Relaxed crystal structures

BaB2O3F2 (P21), relaxed in r2SCAN:
{"group": "P2_1", "cell": {"a": 4.443, "b": 4.254, "c": 9.255, "beta": 91.12}, "sites": [["Ba", "2a", 0.7396, 0.365, 0.3373], ["F", "2a", 0.2465, 0.3575, 0.4992], ["F", "2a", 0.264, 0.817, 0.2832], ["B", "2a", 0.1735, 0.9167, 0.1385], ["B", "2a", 0.675, 0.8889, -0.0024], ["O", "2a", 0.8621, 0.8396, 0.1231], ["O", "2a", 0.2359, 0.247, 0.1336], ["O", "2a", 0.3689, 0.7459, 0.0322]]}

BaPdC2 (P4/nmm), relaxed in r2SCAN:
{"group": "P4/nmm", "origin": 1, "cell": {"a": 5.888, "c": 5.223}, "sites": [["Ba", "2c", 0, 0.5, 0.3298], ["Pd", "2a", 0, 0, 0], ["C", "4f", 0, 0, 0.3796]]}

BaNiC2 (I-4m2), relaxed in r2SCAN:
{"group": "I-4m2", "cell": {"a": 5.865, "c": 4.864}, "sites": [["Ba", "2c", 0, 0.5, 0.25], ["Ni", "2a", 0, 0, 0], ["C", "4e", 0, 0, 0.3692]]}

BaPb(CO3)2 (Pmn21), relaxed in r2SCAN:
{"group": "Pmn2_1", "cell": {"a": 5.255, "b": 6.258, "c": 8.737}, "sites": [["Ba", "2a", 0, 0.5039, 0.416], ["Pb", "2a", 0, 0.0052, 0.0821], ["C", "2a", 0, 0.6773, 0.7567], ["O", "2a", 0, 0.6695, 0.9045], ["O", "4b", 0.2125, 0.6747, 0.683], ["C", "2a", 0, 0.1542, 0.7453], ["O", "2a", 0, 0.1485, 0.5984], ["O", "4b", 0.2121, 0.1535, 0.8197]]}

BaB2O3F2 (P31m), relaxed in r2SCAN:
{"group": "P31m", "cell": {"a": 4.561, "c": 4.833}, "sites": [["Ba", "1a", 0, 0, 0.558], ["B", "2b", "1/3", "2/3", 0.0521], ["F", "2b", "1/3", "2/3", 0.369], ["O", "3c", 0.4039, 0, -0.0314]]}

BaB2O3F2 (P321), relaxed in r2SCAN:
{"group": "P321", "cell": {"a": 4.525, "c": 4.874}, "sites": [["Ba", "1b", 0, 0, 0.5], ["B", "2d", "1/3", "2/3", 0.0606], ["F", "2d", "1/3", "2/3", 0.3919], ["O", "3e", 0.3859, 0, 0]]}

BaB2O3F2 (Pnc2), relaxed in r2SCAN:
{"group": "Pnc2", "cell": {"a": 4.787, "b": 7.886, "c": 4.554}, "sites": [["Ba", "2b", 0.5, 0, 0], ["B", "4c", 0.0493, 0.1675, 0.4918], ["F", "4c", 0.3783, 0.1711, 0.4996], ["O", "2a", 0, 0, 0.3794], ["O", "4c", -0.0326, 0.1982, 0.7916]]}
